Relaxed point defects in Zn4V2O9 (P21)

Each is one defect in a periodic cell, named by the atoms that it adds and removes. Nearby atoms may have rearranged, and its site needn't be the most stable one. Unless it was free, the lattice is the bulk crystal's, which may come from another functional.

V in place of one O atom (O71V17Zn32, charge +1, atomic moments summing to 3.7 μB), loosely relaxed in r2SCAN:
120
Lattice="-4.9793 0 -9.155 9.6683 -8.135 -0.0452 -9.6683 -8.135 0.0452" pbc="T T T"
V -3.626 -6.775 -9.084
V -6.542 -2.673 -9.069
V -9.626 -6.667 -8.856
V -0.048 -6.703 -8.861
O -1.911 -3.171 -8.756
O -6.566 -12.395 -8.659
O -1.745 -11.061 -8.686
O -5.126 -14.834 -8.557
O -6.565 -4.334 -8.646
Zn -3.472 -10.191 -8.399
O -5.266 -6.71 -8.364
Zn -3.597 -2.306 -8.292
O -8.882 -10.733 -8.185
O 1.009 -10.653 -8.202
O -6.447 -9.54 -7.991
O -0.032 -5.265 -7.953
O -9.626 -5.209 -7.969
O 3.413 -9.684 -7.893
O -2.54 -14.511 -7.789
O -0.38 -8.01 -7.775
O -9.924 -7.972 -7.745
O -2.594 -6.368 -7.748
Zn -2.006 -12.652 -7.29
Zn -8.337 -9.072 -7.337
Zn -2.054 -4.558 -7.2
Zn -5.358 -13.125 -7.119
O -3.851 -11.91 -7.077
Zn 4.271 -8.116 -7.1
Zn -5.418 -5.02 -7.028
Zn -5.44 -8.185 -6.913
O -3.906 -3.825 -6.903
O -3.62 -0.954 -6.874
Zn 1.038 -12.159 -6.775
O -3.675 -9.066 -6.793
Zn 0.985 -9.09 -6.783
Zn 1.009 -4.003 -6.788
Zn -11.663 -7.948 -6.597
Zn -2.04 -7.941 -6.539
O 2.396 -7.843 -6.218
O 2.563 -4.987 -6.091
O -7.152 -5.03 -6.022
O -4.895 -14.716 -5.881
O -7.358 -8.008 -5.939
O -0.793 -12.047 -5.819
O -0.837 -3.876 -5.774
O -5.073 -6.634 -5.687
Zn -3.95 -10.638 -5.607
O -0.822 -9.192 -5.57
O 1.537 -10.58 -5.536
O -8.132 -10.542 -5.509
O -10.491 -9.18 -5.538
Zn -4.007 -2.41 -5.547
V 2.204 -6.45 -5.177
O -2.294 -14.873 -4.994
O -2.36 -6.701 -4.958
V -7.287 -6.435 -4.946
O 0.582 -6.357 -4.78
V -0.984 -10.674 -4.749
V -8.708 -8.801 -4.666
V -1.015 -2.527 -4.7
V -3.933 -14.752 -4.451
O -5.469 -10.609 -4.487
O 4.105 -10.468 -4.521
O -9.004 -6.86 -4.398
V -3.978 -6.673 -4.324
O -2.613 -10.789 -4.19
V -7.069 -10.744 -4.054
V 2.498 -10.583 -4.093
O -2.642 -2.588 -4.127
O 3.103 -6.53 -3.699
Zn -0.969 -14.571 -3.57
O -4.115 -13.283 -3.622
Zn -0.926 -6.423 -3.62
O -4.125 -5.201 -3.472
O 5.467 -7.959 -3.411
O -6.486 -6.721 -3.406
O 0.138 -2.171 -3.365
O -0.041 -10.628 -3.313
O -4.102 -8.052 -3.313
O 2.32 -12.049 -3.141
O 2.178 -9.173 -3.094
O 2.303 -3.81 -2.845
Zn -2.958 -11.987 -2.6
Zn -2.956 -3.853 -2.569
Zn -6.43 -8.516 -2.506
Zn 3.639 -8.086 -2.434
Zn 3.722 -5.102 -2.414
O -1.244 -4.87 -2.397
O -1.293 -13.065 -2.339
Zn -5.948 -5.117 -2.305
Zn 0.487 -12.173 -2.174
O -1.013 -7.738 -2.168
O -1.252 -15.882 -2.104
Zn 0.442 -9.004 -2.1
Zn 0.507 -3.996 -2.048
Zn -2.831 -8.492 -1.935
Zn 6.621 -8.515 -1.897
Zn -9.562 -9.028 -1.736
O -4.616 -12.085 -1.424
O -2.428 -10.353 -1.39
O -4.648 -3.858 -1.395
O -2.418 -2.224 -1.361
O -5.264 -9.411 -1.158
O 4.696 -9.277 -1.184
O 1.428 -13.467 -1.076
O 3.807 -6.598 -1.054
O 1.228 -5.604 -1.119
O -8.001 -8.212 -0.872
O -5.861 -6.543 -0.887
Zn -1.497 -14.247 -0.761
Zn -1.42 -6.095 -0.795
O 0.21 -10.684 -0.683
O 0.147 -2.568 -0.645
O 1.573 -8.386 -0.495
O -3.123 -7.045 -0.476
O 6.479 -7.017 -0.391
V -5.103 -10.857 -0.311
V 4.736 -10.733 -0.307
V 1.523 -14.812 -0.086
V -1.429 -10.773 -0.045

V in place of one O atom (O71V17Zn32, charge +3, atomic moments summing to 3.6 μB), loosely relaxed in r2SCAN:
120
Lattice="-4.9793 0 -9.155 9.6683 -8.135 -0.0452 -9.6683 -8.135 0.0452" pbc="T T T"
V -3.555 -6.749 -9.114
V -6.559 -2.669 -9.051
V -0.052 -6.749 -8.843
V -9.544 -6.635 -8.785
O -1.704 -11.066 -8.696
O -1.926 -3.252 -8.705
O -5.128 -14.862 -8.609
O -6.538 -12.415 -8.614
O -6.541 -4.335 -8.648
Zn -3.426 -10.196 -8.429
O -5.197 -6.692 -8.382
Zn -3.622 -2.376 -8.273
O -8.88 -10.778 -8.233
O 1.046 -10.664 -8.2
O -6.43 -9.536 -8.002
O 3.423 -9.681 -7.88
O -0.019 -5.328 -7.911
O -9.623 -5.189 -7.901
O -2.531 -14.529 -7.832
O -0.37 -8.071 -7.782
O -9.87 -7.96 -7.709
O -2.571 -6.395 -7.728
Zn -8.299 -9.118 -7.396
Zn -1.973 -12.659 -7.276
Zn -5.262 -13.143 -7.213
O -3.798 -11.908 -7.084
Zn 4.279 -8.116 -7.108
Zn -2.125 -4.603 -7.123
Zn -5.374 -8.207 -6.966
Zn -5.455 -5.063 -7.023
O -3.956 -3.852 -6.861
O -3.634 -0.973 -6.89
O -3.628 -9.08 -6.825
Zn 1.002 -9.096 -6.763
Zn 0.91 -4.02 -6.829
Zn 1.042 -12.134 -6.712
Zn -11.702 -7.944 -6.625
Zn -2.022 -7.965 -6.537
O 2.374 -7.758 -6.257
O -7.215 -5.163 -6.043
O -4.961 -14.669 -5.92
O -7.083 -12.916 -5.851
O -0.799 -12.007 -5.78
O -7.396 -8.173 -5.834
O -5.135 -6.714 -5.658
O -0.899 -3.939 -5.701
O -8.242 -10.559 -5.588
Zn -3.923 -10.629 -5.625
O 1.606 -10.572 -5.552
O -10.597 -9.229 -5.558
O -0.789 -9.158 -5.525
Zn -4.058 -2.404 -5.548
V 2.217 -6.433 -5.15
O -2.321 -14.825 -5.038
O -2.399 -6.734 -4.928
V -7.29 -6.538 -4.944
O 0.603 -6.34 -4.758
V -1.014 -10.637 -4.714
O -5.579 -10.421 -4.69
V -8.851 -8.861 -4.742
V -1.075 -2.558 -4.675
V -6.928 -11.409 -4.594
V -3.962 -14.686 -4.489
O 4.128 -10.447 -4.442
O -9.043 -6.998 -4.395
V -4.01 -6.661 -4.306
O -2.65 -10.719 -4.154
V 2.507 -10.558 -4.072
O -2.676 -2.578 -4.101
O -4.155 -13.197 -3.721
O 3.099 -6.531 -3.686
Zn -1.009 -14.557 -3.59
Zn -0.937 -6.4 -3.631
O -4.168 -5.148 -3.546
O 5.468 -7.876 -3.422
O -6.536 -6.695 -3.373
O 0.12 -2.025 -3.405
O -0.036 -10.605 -3.305
O -4.14 -7.952 -3.153
O 2.301 -12.025 -3.132
O 2.175 -9.129 -3.111
O 2.256 -3.802 -3.028
Zn -2.997 -11.988 -2.609
Zn -2.958 -3.877 -2.538
O -1.306 -13.053 -2.353
Zn 3.673 -8.107 -2.431
O -1.223 -4.839 -2.423
Zn 3.527 -5.124 -2.252
Zn -5.954 -5.027 -2.309
Zn 0.476 -12.166 -2.178
O -0.99 -7.699 -2.165
O -1.272 -15.861 -2.117
Zn 0.457 -8.977 -2.111
Zn -6.067 -8.072 -2.097
Zn 0.52 -3.942 -2.08
Zn -2.755 -8.497 -1.918
Zn 6.617 -8.525 -1.932
Zn 0.072 -0.854 -1.713
O -4.669 -12.17 -1.429
O -2.427 -10.375 -1.377
O -4.603 -3.89 -1.367
O -2.396 -2.222 -1.361
O 4.736 -9.3 -1.218
O 1.465 -13.417 -1.051
O -5.308 -9.507 -1.136
O 1.311 -5.532 -1.134
O -7.943 -8.141 -1.006
O 3.747 -6.654 -1.002
O -5.741 -6.501 -0.889
Zn -1.534 -14.243 -0.782
Zn -1.362 -6.063 -0.797
O 0.215 -10.685 -0.675
O 0.155 -2.545 -0.655
O 1.579 -8.369 -0.511
O -3.049 -7.031 -0.385
O 6.459 -7.027 -0.402
V -5.139 -10.948 -0.3
V 4.774 -10.737 -0.304
V 1.509 -14.798 -0.116
V -1.413 -10.793 -0.041

V in place of one O atom (O71V17Zn32, charge +5, atomic moments summing to 1.8 μB), loosely relaxed in r2SCAN:
120
Lattice="-4.9793 0 -9.155 9.6683 -8.135 -0.0452 -9.6683 -8.135 0.0452" pbc="T T T"
V -6.402 -10.563 -9.143
V -3.507 -6.755 -9.127
V -6.537 -2.749 -9.129
V 0.32 -6.649 -8.883
V -9.798 -6.704 -8.819
O -1.875 -3.026 -8.764
O -1.71 -11.099 -8.73
O -5.162 -6.652 -8.465
O -6.576 -4.315 -8.521
Zn -3.415 -10.189 -8.421
O -6.525 -12.119 -8.31
O 3.308 -9.309 -8.284
Zn -3.64 -2.366 -8.272
O 1.045 -10.738 -8.231
O -8.896 -10.605 -8.086
O -6.502 -9.256 -8.12
O 0.088 -5.221 -8.026
O -0.108 -7.97 -7.911
O -9.787 -5.273 -7.932
O -2.42 -6.397 -7.828
O -2.763 -14.484 -7.738
O -10.094 -7.934 -7.678
Zn -2.012 -4.552 -7.326
Zn -2.075 -12.612 -7.168
O -3.837 -11.802 -6.96
Zn -5.464 -8.132 -6.954
Zn -5.443 -5.087 -7.021
O -3.903 -3.918 -6.973
O -3.66 -8.989 -6.886
Zn 1.009 -12.22 -6.757
Zn 1.008 -9.17 -6.782
Zn 1.071 -4.007 -6.804
O -3.702 -1.094 -6.761
Zn -5.395 -12.842 -6.711
Zn -8.714 -9.108 -6.725
Zn 4.237 -8.434 -6.583
Zn -1.976 -7.929 -6.632
Zn -11.792 -8.033 -6.477
O 2.434 -7.992 -6.056
O -4.887 -14.693 -6.011
O -7.313 -7.961 -5.964
O -7.203 -5.17 -5.999
O 2.508 -5.081 -6.002
O -0.886 -3.915 -5.852
O -0.804 -12.028 -5.783
O -4.878 -6.64 -5.818
O -0.79 -9.194 -5.709
O 1.601 -10.652 -5.564
Zn -3.982 -10.413 -5.578
O -8.202 -10.648 -5.451
O -10.493 -9.206 -5.473
Zn -3.989 -2.712 -5.486
V 2.226 -6.538 -5.06
O -2.358 -14.879 -4.983
O -2.253 -6.738 -4.986
V -7.537 -6.55 -4.972
V -1.011 -10.618 -4.779
V -0.981 -2.587 -4.766
O -5.597 -10.448 -4.555
O 0.632 -6.488 -4.607
V -4.019 -14.715 -4.497
O 4.109 -10.517 -4.501
V -3.878 -6.611 -4.448
O -9.118 -6.486 -4.436
O -2.639 -10.653 -4.191
V 2.485 -10.563 -4.081
O -2.641 -2.585 -4.082
V -7.18 -10.598 -4.045
O -4.148 -13.242 -3.661
O 3.236 -6.554 -3.663
O -4.103 -5.06 -3.72
O 5.41 -8.022 -3.59
O -6.499 -6.547 -3.566
Zn -1.088 -14.675 -3.512
Zn -0.918 -6.617 -3.546
O -0.037 -10.562 -3.37
O -4.117 -7.926 -3.317
O -0.067 -2.724 -3.323
O 2.192 -9.122 -3.142
O 2.36 -3.859 -3.073
O 2.27 -11.976 -3.022
O -7.525 -9.189 -2.997
Zn 6.602 -9.254 -2.754
Zn -3.021 -11.916 -2.687
Zn -5.846 -4.945 -2.618
Zn -2.833 -4.133 -2.578
Zn -5.945 -8.164 -2.52
O -1.327 -13.057 -2.428
Zn 3.702 -8.141 -2.353
Zn 3.756 -5.066 -2.368
O -1.207 -5.126 -2.262
O -1.294 -0.089 -2.282
Zn 0.469 -12.101 -2.232
Zn -9.237 -9.32 -2.137
Zn 0.478 -8.997 -2.083
O -1.102 -7.892 -2.081
Zn 0.555 -4.21 -2.104
Zn -2.943 -8.59 -1.908
O -4.622 -11.966 -1.409
O -2.438 -10.415 -1.369
O 4.826 -9.515 -1.384
O -2.408 -2.536 -1.427
O -4.609 -4.129 -1.336
O 4.345 -6.63 -1.156
O 1.605 -5.581 -1.173
O -5.078 -9.232 -1.095
O -6.248 -6.633 -0.913
O 0.831 -13.355 -0.671
O 0.208 -10.595 -0.673
Zn -1.48 -6.33 -0.741
O 0.155 -2.618 -0.659
Zn -1.457 -13.348 -0.573
O 1.755 -8.33 -0.585
V 8.428 -8.006 -0.477
O -3.33 -6.987 -0.458
V 4.784 -10.885 -0.362
O -8.968 -7.912 -0.372
V -5.036 -10.727 -0.266
V 1.769 -14.672 -0.202
O 7.119 -6.739 -0.097

V in place of one O atom (O71V17Zn32, charge +7), loosely relaxed in r2SCAN:
120
Lattice="-4.9793 0 -9.155 9.6683 -8.135 -0.0452 -9.6683 -8.135 0.0452" pbc="T T T"
V -6.336 -10.771 -9.136
V -0.139 -6.765 -8.846
O -6.529 -4.438 -8.828
O -2.009 -3.274 -8.847
V -9.561 -6.623 -8.714
O -5.144 -14.756 -8.592
O -6.664 -12.395 -8.484
O -1.636 -10.981 -8.469
Zn -3.405 -10.239 -8.363
Zn -3.676 -2.343 -8.338
O 1.12 -10.727 -8.209
O 3.413 -9.63 -8.155
O -5.086 -6.713 -8.238
O -8.97 -10.644 -8.116
O -6.37 -9.52 -7.947
O -0.07 -5.336 -7.928
O -2.53 -14.459 -7.821
O -0.325 -8.085 -7.76
O -9.582 -5.178 -7.829
Zn -8.255 -8.874 -7.701
O -10.021 -7.912 -7.669
O -2.506 -6.445 -7.746
Zn -8.348 -12.319 -7.312
Zn -2.169 -4.589 -7.287
Zn -5.17 -13.173 -7.197
Zn 4.247 -8.132 -7.166
Zn -1.916 -12.648 -7.138
Zn -5.465 -5.044 -7.15
O -3.756 -11.931 -7.013
Zn -5.195 -8.248 -6.996
O -4.006 -3.842 -6.926
O -3.675 -0.953 -6.942
Zn 1.045 -9.152 -6.775
O -3.515 -9.123 -6.761
Zn 1.066 -12.134 -6.634
Zn -11.765 -7.944 -6.616
Zn -1.947 -7.968 -6.477
O 2.447 -7.855 -6.271
O -7.225 -5.33 -5.958
O -4.958 -14.705 -5.881
O -0.987 -3.92 -5.91
O -7.063 -12.959 -5.833
O -7.571 -8.332 -5.807
O -0.713 -12.017 -5.628
Zn -3.901 -10.653 -5.571
O 1.891 -10.617 -5.617
O -10.559 -9.295 -5.584
Zn -4.02 -2.382 -5.631
O -0.698 -9.191 -5.51
O -5.333 -6.986 -5.484
O -8.434 -10.697 -5.24
V 2.239 -6.546 -5.154
O -2.308 -14.846 -5.016
V -7.278 -6.733 -4.986
O -5.712 -10.572 -4.901
O -2.455 -6.716 -4.886
V -9.145 -8.88 -4.805
O 0.613 -6.516 -4.849
V -7.034 -11.528 -4.676
V -1.018 -10.606 -4.632
V -3.952 -14.72 -4.466
O -9.11 -7.104 -4.459
V -0.951 -3.068 -4.495
V -4.061 -6.679 -4.255
O 4.379 -10.59 -4.205
O -2.588 -2.656 -4.235
O -2.672 -10.659 -4.088
V 2.658 -10.57 -4.075
O 3.076 -6.57 -3.676
Zn -0.903 -6.279 -3.699
O -4.167 -13.233 -3.644
Zn -1.054 -14.548 -3.525
O -4.334 -5.175 -3.541
O 5.472 -7.905 -3.408
O -6.77 -6.693 -3.361
O -9.451 -9.703 -3.325
O -0.608 -4.304 -3.31
O 2.23 -11.986 -3.191
O -0.075 -10.473 -3.206
O 2.219 -9.138 -3.183
O 2.484 -3.824 -3.056
O -4.2 -7.899 -3.044
Zn -3.817 -3.327 -2.891
Zn -2.954 -11.947 -2.574
Zn 3.675 -8.111 -2.408
Zn 3.864 -5.159 -2.359
O -1.278 -13.007 -2.328
Zn 0.475 -12.106 -2.164
Zn 0.454 -8.805 -2.228
O -1.055 -7.477 -2.162
Zn -6.205 -5.037 -2.166
O -1.287 -15.785 -2.015
Zn -6.102 -8.06 -2.03
Zn 0.828 -3.881 -1.976
Zn -2.768 -8.477 -1.896
Zn 6.621 -8.474 -1.87
Zn -9.595 -8.876 -1.523
O -2.507 -2.28 -1.484
O -4.523 -12.15 -1.322
O -2.343 -10.299 -1.305
O -4.873 -3.807 -1.346
O -5.302 -9.528 -1.16
O 1.584 -13.379 -1.09
O 4.721 -9.227 -1.13
O 1.058 -5.601 -1.15
O 3.581 -6.62 -0.989
O -7.901 -8.087 -0.904
O -5.623 -6.488 -0.911
O 0.139 -2.55 -0.759
Zn -1.592 -14.176 -0.747
O 0.256 -10.813 -0.557
Zn -1.332 -6.273 -0.574
O 1.475 -8.402 -0.548
O 6.356 -6.93 -0.453
V -5.15 -10.925 -0.268
V 4.747 -10.678 -0.216
V 1.498 -14.724 -0.077
O -3.017 -7.274 -0.12
V -1.652 -2.723 -0.052
V 1.518 -6.773 -0.01

V in place of one O atom (O71V17Zn32, charge -1), loosely relaxed in r2SCAN:
120
Lattice="-4.9793 0 -9.155 9.6683 -8.135 -0.0452 -9.6683 -8.135 0.0452" pbc="T T T"
V -3.552 -14.836 -9.103
V 0.022 -6.663 -8.902
V -9.615 -6.673 -8.829
O -1.796 -3.001 -8.838
O -1.931 -11.209 -8.69
O -6.511 -4.295 -8.676
O -6.608 -12.439 -8.625
O -5.211 -6.655 -8.459
Zn -3.44 -2.062 -8.453
O -5.209 -14.85 -8.417
Zn -3.582 -10.196 -8.346
O 0.067 -5.111 -8.198
O -8.777 -10.625 -8.103
O 0.726 -10.635 -8.026
O 3.429 -9.698 -8.034
O -6.34 -9.56 -8.03
O -9.501 -5.274 -7.912
O -9.983 -7.988 -7.78
O -2.556 -6.31 -7.824
O -2.563 -14.41 -7.735
O -0.341 -7.822 -7.673
Zn -1.986 -4.462 -7.372
Zn -5.451 -13.19 -7.051
Zn -2.277 -12.551 -7.148
Zn -5.366 -4.968 -7.086
O -3.854 -3.759 -7.082
Zn 4.211 -8.206 -7.031
Zn -5.488 -8.104 -7.01
O -4.098 -11.843 -6.933
O -3.619 -0.921 -6.867
Zn -8.51 -12.118 -6.76
O -3.76 -9.051 -6.788
Zn -8.583 -9.18 -6.7
Zn 0.826 -9.114 -6.694
Zn 0.908 -12.168 -6.645
Zn -11.624 -7.972 -6.578
Zn -2.128 -7.905 -6.557
O 2.384 -8.028 -6.127
O -7.307 -7.795 -6.136
O 2.499 -5.214 -6.112
O -7.095 -4.979 -5.999
O -0.72 -3.918 -5.91
O -1.018 -12.044 -5.761
O 4.784 -6.685 -5.846
O -4.93 -6.544 -5.825
O -7.589 -10.613 -5.603
O -10.38 -9.259 -5.598
O -0.962 -9.199 -5.583
Zn -4.022 -2.458 -5.65
O 1.46 -10.64 -5.468
Zn -4.608 -10.532 -5.55
V 2.187 -6.611 -5.113
V -7.406 -6.426 -5.059
O -2.367 -6.689 -4.967
O -2.257 -15.043 -4.938
V -1.027 -2.593 -4.817
V -1.257 -10.643 -4.698
O 0.58 -6.513 -4.678
O 4.091 -10.493 -4.606
O -9.006 -6.293 -4.581
V -3.906 -14.938 -4.392
V -4.016 -6.673 -4.364
O -2.671 -2.701 -4.25
O -2.944 -10.675 -4.089
V 2.495 -10.594 -4.098
V -6.888 -10.504 -3.962
O 3.144 -6.641 -3.669
Zn -0.89 -14.715 -3.574
O -6.44 -6.561 -3.605
Zn -0.993 -6.465 -3.613
O -4.029 -13.491 -3.52
O -4.14 -8.181 -3.432
O -4.105 -5.245 -3.4
O -0.065 -2.598 -3.429
O -0.246 -10.646 -3.291
O 5.505 -8.141 -3.331
O 2.143 -9.192 -3.111
O -7.611 -9.1 -3.131
O 2.406 -3.827 -3.082
O 2.312 -11.992 -3.047
V -4.588 -10.134 -2.99
Zn -2.824 -12.171 -2.625
Zn -2.935 -3.846 -2.58
Zn 3.743 -5.128 -2.483
Zn 3.64 -8.163 -2.363
O -1.261 -4.933 -2.375
O -1.234 -13.183 -2.338
Zn -5.893 -5.009 -2.338
Zn 0.581 -4.098 -2.269
Zn 0.494 -12.172 -2.17
Zn -6.351 -7.995 -2.158
O -1.045 -15.992 -2.121
Zn -9.267 -9.109 -2.096
Zn 0.403 -9.074 -2.089
O -1.015 -7.765 -2.148
Zn 6.773 -8.55 -1.883
O -4.681 -11.807 -1.797
Zn -2.801 -8.439 -1.836
O -2.484 -10.4 -1.379
O -2.4 -2.255 -1.358
O -4.986 -9.223 -1.309
O -4.611 -3.837 -1.339
O 1.344 -5.587 -1.24
O 1.305 -13.651 -1.125
O 3.88 -6.58 -1.091
O 4.545 -9.309 -1.026
O -5.831 -6.485 -0.951
Zn -1.431 -6.056 -0.776
O 0.318 -2.591 -0.797
Zn -1.45 -14.278 -0.72
O 0.202 -10.732 -0.706
O 1.6 -8.362 -0.537
O -7.966 -8.294 -0.532
O 6.543 -7.092 -0.461
O -3.112 -7.017 -0.452
V -4.916 -10.755 -0.312
V 4.603 -10.785 -0.208
V -1.317 -2.687 -0.072
V -1.459 -10.797 -0.016
V 1.407 -6.735 -0.012

V in place of one O atom (O71V17Zn32, charge +2, atomic moments summing to 0.9 μB), loosely relaxed in r2SCAN:
120
Lattice="-4.9793 0 -9.155 9.6683 -8.135 -0.0452 -9.6683 -8.135 0.0452" pbc="T T T"
V -3.587 -6.736 -9.118
V -6.538 -2.654 -9.043
V -0.051 -6.782 -8.876
V -9.538 -6.627 -8.797
O -1.719 -11.067 -8.716
O -1.939 -3.261 -8.725
O -5.132 -14.863 -8.595
O -6.553 -12.417 -8.601
O -6.56 -4.32 -8.631
Zn -3.433 -10.189 -8.433
O -5.223 -6.689 -8.377
O -8.888 -10.784 -8.258
O 1.014 -10.666 -8.19
Zn -3.612 -2.36 -8.237
O -6.467 -9.537 -8.005
O 0.038 -5.356 -7.984
O 3.378 -9.651 -7.864
O -9.641 -5.186 -7.897
O -2.528 -14.556 -7.806
O -0.384 -8.083 -7.784
O -9.855 -7.96 -7.743
O -2.579 -6.382 -7.745
Zn -1.968 -12.67 -7.289
Zn -8.35 -9.158 -7.314
Zn -5.276 -13.128 -7.199
O -3.791 -11.912 -7.086
Zn 4.285 -8.117 -7.096
Zn -2.175 -4.596 -7.117
Zn -5.476 -5.042 -7.013
Zn -5.426 -8.211 -6.943
O -3.632 -0.959 -6.867
O -3.652 -9.067 -6.833
Zn 1.009 -9.097 -6.785
Zn 0.872 -4.04 -6.838
O -3.987 -3.826 -6.845
Zn 1.04 -12.134 -6.72
Zn -11.653 -7.981 -6.573
Zn -2.031 -7.958 -6.549
O 2.366 -7.751 -6.257
O -7.228 -5.161 -6.042
O -4.956 -14.657 -5.918
O -7.094 -12.92 -5.845
O -0.805 -12.006 -5.781
O -7.365 -8.178 -5.826
O -0.902 -3.984 -5.792
O -5.126 -6.689 -5.666
O -8.264 -10.593 -5.609
Zn -3.912 -10.623 -5.633
O 1.58 -10.569 -5.549
O -10.514 -9.2 -5.547
O -0.802 -9.159 -5.524
Zn -3.99 -2.386 -5.49
V 2.209 -6.431 -5.146
O -2.303 -14.812 -5.026
O -2.4 -6.739 -4.935
V -7.285 -6.539 -4.938
V -1.008 -10.638 -4.715
O -5.574 -10.444 -4.724
V -8.835 -8.884 -4.69
O 0.598 -6.341 -4.746
V -1.035 -2.628 -4.683
V -6.94 -11.406 -4.597
V -3.948 -14.687 -4.494
O 4.106 -10.449 -4.471
O -9.014 -6.994 -4.366
V -4.013 -6.666 -4.309
O -2.646 -10.724 -4.16
V 2.495 -10.563 -4.077
O -2.672 -2.534 -4.053
O -4.135 -13.208 -3.708
O 3.103 -6.537 -3.69
Zn -0.98 -14.566 -3.582
Zn -0.951 -6.383 -3.632
O -4.152 -5.158 -3.539
O 5.467 -7.886 -3.444
O -6.503 -6.687 -3.369
O -0.035 -10.615 -3.298
O 0.192 -2.021 -3.338
O -4.136 -7.968 -3.167
O 2.301 -12.03 -3.128
O 2.169 -9.131 -3.117
O 2.291 -3.821 -3.024
Zn -2.973 -11.992 -2.607
Zn -2.95 -3.833 -2.577
Zn 3.669 -8.111 -2.444
O -1.22 -4.826 -2.419
O -1.297 -13.062 -2.337
Zn 3.572 -5.131 -2.277
Zn -5.937 -5.024 -2.316
Zn 0.48 -12.172 -2.159
O -0.991 -7.7 -2.179
O -1.26 -15.86 -2.11
Zn 0.451 -8.978 -2.112
Zn -6.079 -8.062 -2.088
Zn 0.521 -3.876 -2.12
Zn 6.637 -8.549 -1.983
Zn -2.754 -8.491 -1.921
Zn -9.57 -8.99 -1.688
O -4.655 -12.166 -1.44
O -2.428 -10.373 -1.39
O -4.594 -3.886 -1.373
O -2.398 -2.214 -1.334
O -5.321 -9.509 -1.154
O 4.729 -9.3 -1.231
O 1.269 -5.517 -1.131
O 1.468 -13.41 -1.017
O -7.936 -8.136 -0.986
O 3.739 -6.657 -1.027
O -5.749 -6.491 -0.885
Zn -1.539 -14.269 -0.775
Zn -1.364 -6.036 -0.802
O 0.196 -10.684 -0.662
O 0.16 -2.532 -0.611
O 1.561 -8.358 -0.518
O 6.459 -7.075 -0.435
O -3.051 -7.001 -0.42
V -5.15 -10.951 -0.316
V 4.767 -10.736 -0.313
V 1.511 -14.799 -0.09
V -1.439 -10.792 -0.034

V in place of one O atom (O71V17Zn32, charge +4, atomic moments summing to 2.7 μB), loosely relaxed in r2SCAN:
120
Lattice="-4.9793 0 -9.155 9.6683 -8.135 -0.0452 -9.6683 -8.135 0.0452" pbc="T T T"
V -6.407 -10.579 -9.139
V -3.522 -6.762 -9.133
V -6.572 -2.754 -9.119
V 0.296 -6.659 -8.884
V -9.778 -6.697 -8.832
O -1.874 -3.033 -8.763
O -1.728 -11.124 -8.723
O -5.174 -6.663 -8.461
O -6.581 -4.327 -8.496
Zn -3.423 -10.2 -8.414
O -6.535 -12.148 -8.329
O 3.34 -9.282 -8.303
Zn -3.648 -2.37 -8.279
O 1.03 -10.718 -8.213
O -8.893 -10.615 -8.088
O -6.491 -9.292 -8.094
O 0.085 -5.222 -8.026
O -0.145 -7.963 -7.887
O -9.763 -5.262 -7.932
O -2.443 -6.394 -7.831
O -2.716 -14.509 -7.722
O -10.067 -7.937 -7.692
Zn -1.991 -4.558 -7.327
Zn -2.071 -12.647 -7.188
O -3.836 -11.81 -6.958
Zn -5.434 -5.084 -7.017
O -3.884 -3.928 -6.96
O -3.66 -8.993 -6.881
Zn -5.465 -8.132 -6.95
Zn 1.011 -12.222 -6.763
Zn 0.995 -9.17 -6.789
Zn 1.077 -4.01 -6.804
O -3.692 -1.103 -6.762
Zn -5.39 -12.853 -6.728
Zn -8.709 -9.106 -6.736
Zn 4.245 -8.443 -6.597
Zn -1.975 -7.929 -6.637
Zn -11.783 -8.011 -6.503
O 2.433 -8.007 -6.059
O -4.889 -14.708 -6.008
O -7.314 -7.952 -5.971
O -7.191 -5.154 -5.984
O 2.513 -5.094 -6.011
O -0.819 -12.03 -5.785
O -4.875 -6.643 -5.812
O -0.873 -3.91 -5.844
O -0.797 -9.196 -5.697
O 1.582 -10.653 -5.557
Zn -3.988 -10.422 -5.578
O -8.187 -10.642 -5.46
O -10.491 -9.198 -5.49
Zn -3.977 -2.704 -5.487
V 2.226 -6.55 -5.067
O -2.365 -14.885 -4.966
O -2.248 -6.741 -4.985
V -7.537 -6.541 -4.977
V -1.016 -10.625 -4.776
V -0.97 -2.571 -4.766
O 0.63 -6.493 -4.621
V -4.023 -14.724 -4.49
O -5.594 -10.46 -4.543
O 4.102 -10.511 -4.525
O -9.124 -6.46 -4.457
V -3.874 -6.611 -4.443
O -2.647 -10.649 -4.191
V 2.483 -10.567 -4.085
O -2.63 -2.565 -4.087
V -7.183 -10.598 -4.04
O -4.17 -13.244 -3.669
O 3.23 -6.567 -3.669
O -4.097 -5.063 -3.714
O 5.422 -8.025 -3.558
O -6.513 -6.543 -3.565
Zn -1.078 -14.648 -3.508
Zn -0.914 -6.598 -3.544
O -0.044 -10.57 -3.365
O -4.116 -7.922 -3.31
O -0.054 -2.684 -3.326
O 2.187 -9.127 -3.142
O 2.346 -3.865 -3.072
O 2.278 -11.977 -3.027
O -7.506 -9.187 -2.997
Zn 6.685 -9.206 -2.759
Zn -3.041 -11.905 -2.688
Zn -5.847 -4.962 -2.588
Zn -2.848 -4.093 -2.569
Zn -5.95 -8.137 -2.48
O -1.375 -13.027 -2.447
Zn 3.702 -8.149 -2.354
Zn 3.736 -5.075 -2.368
O -1.22 -5.101 -2.277
O -1.253 -0.031 -2.284
Zn 0.462 -12.115 -2.236
Zn -9.199 -9.313 -2.078
Zn 0.469 -9.006 -2.083
O -1.089 -7.872 -2.082
Zn 0.536 -4.174 -2.073
Zn -2.932 -8.565 -1.889
O -4.631 -11.977 -1.414
O -2.443 -10.398 -1.364
O -2.436 -2.483 -1.435
O 4.763 -9.51 -1.341
O -4.604 -4.111 -1.341
O 4.314 -6.629 -1.153
O 1.575 -5.594 -1.185
O -5.079 -9.25 -1.095
O -6.164 -6.622 -0.928
O 0.75 -13.413 -0.753
O 0.201 -10.606 -0.67
Zn -1.482 -6.279 -0.735
O 0.16 -2.648 -0.66
Zn -1.452 -13.397 -0.593
O 1.738 -8.343 -0.578
V 8.496 -7.987 -0.458
O -3.3 -6.987 -0.47
O -8.914 -7.967 -0.39
V 4.77 -10.883 -0.349
V -5.036 -10.738 -0.266
V -7.875 -6.534 -0.169
O 7.069 -6.784 -0.13
